Relaxed structures from a DFT study of a free-standing (011) film of 10 cation layers cut from monoclinic (P21/c) Hf0.5Zr0.5O2; Hf and Zr in alternate planes, bare

They can include metastable forms, forms that only their symmetry keeps from distorting, and reference structures, such as a clean host or a free molecule. Many lattices were held, and may come from another functional. Learned potentials proposed many of the starting structures, and made any amorphous part.

A film (10 Hf, 40 O and 10 Zr atoms), relaxed in r2SCAN+rVV10:
60
Lattice="5.1073 0 0 0.8419 7.3607 0 0 0 31.1" pbc="T T F"
O 3.426 0.094 7.015
O 0.808 2.782 7.164
O 1.641 6.333 7.315
Zr 2.127 4.32 7.55
Hf 1.772 0.895 7.66
O 4.044 4.782 8.017
O 2.965 2.496 8.29
Zr 5.044 6.536 8.619
O 0.173 1.041 9.106
Hf 4.7 3.049 9.11
O 1.148 4.584 9.256
O 3.31 7.358 9.398
O 3.531 3.76 10.667
O 5.727 6.481 10.865
Zr 1.316 0.63 10.987
O 0.713 2.699 10.993
Hf 1.769 4.646 11.305
O 3.109 1.199 11.85
O 2.912 6.199 11.936
Zr 4.235 2.793 12.488
O 5.304 4.739 12.776
Hf 4.674 6.777 12.791
O 0.282 0.916 12.919
O 2.478 3.682 13.052
O 2.674 0.06 14.369
O 4.882 2.823 14.553
Zr 1.341 4.333 14.653
O 5.812 6.386 14.673
Hf 0.925 0.95 14.953
O 3.118 4.88 15.521
O 2.073 2.52 15.589
Zr 4.236 6.48 16.176
O 4.459 1.067 16.445
Hf 3.828 3.101 16.47
O 5.392 4.601 16.597
O 2.465 7.352 16.731
O 2.665 3.745 18.04
O 4.885 6.509 18.234
Zr 0.494 0.656 18.335
O 4.967 2.715 18.339
Hf 0.923 4.643 18.64
O 2.284 1.199 19.168
O 2.076 6.206 19.279
Zr 3.386 2.792 19.81
O 4.453 4.764 20.126
Hf 3.846 6.804 20.15
O 4.553 0.94 20.287
O 1.607 3.657 20.421
O 1.853 0.104 21.717
O 4.026 2.837 21.866
Zr 5.578 4.406 22.019
O 4.991 6.423 22.02
Hf 0.118 0.914 22.465
O 2.232 4.92 22.79
O 1.139 2.622 23.088
Hf 3.044 3.112 23.54
Zr 3.398 6.563 23.508
O 3.557 1.138 23.809
O 4.352 4.625 23.982
O 1.723 7.317 24.085
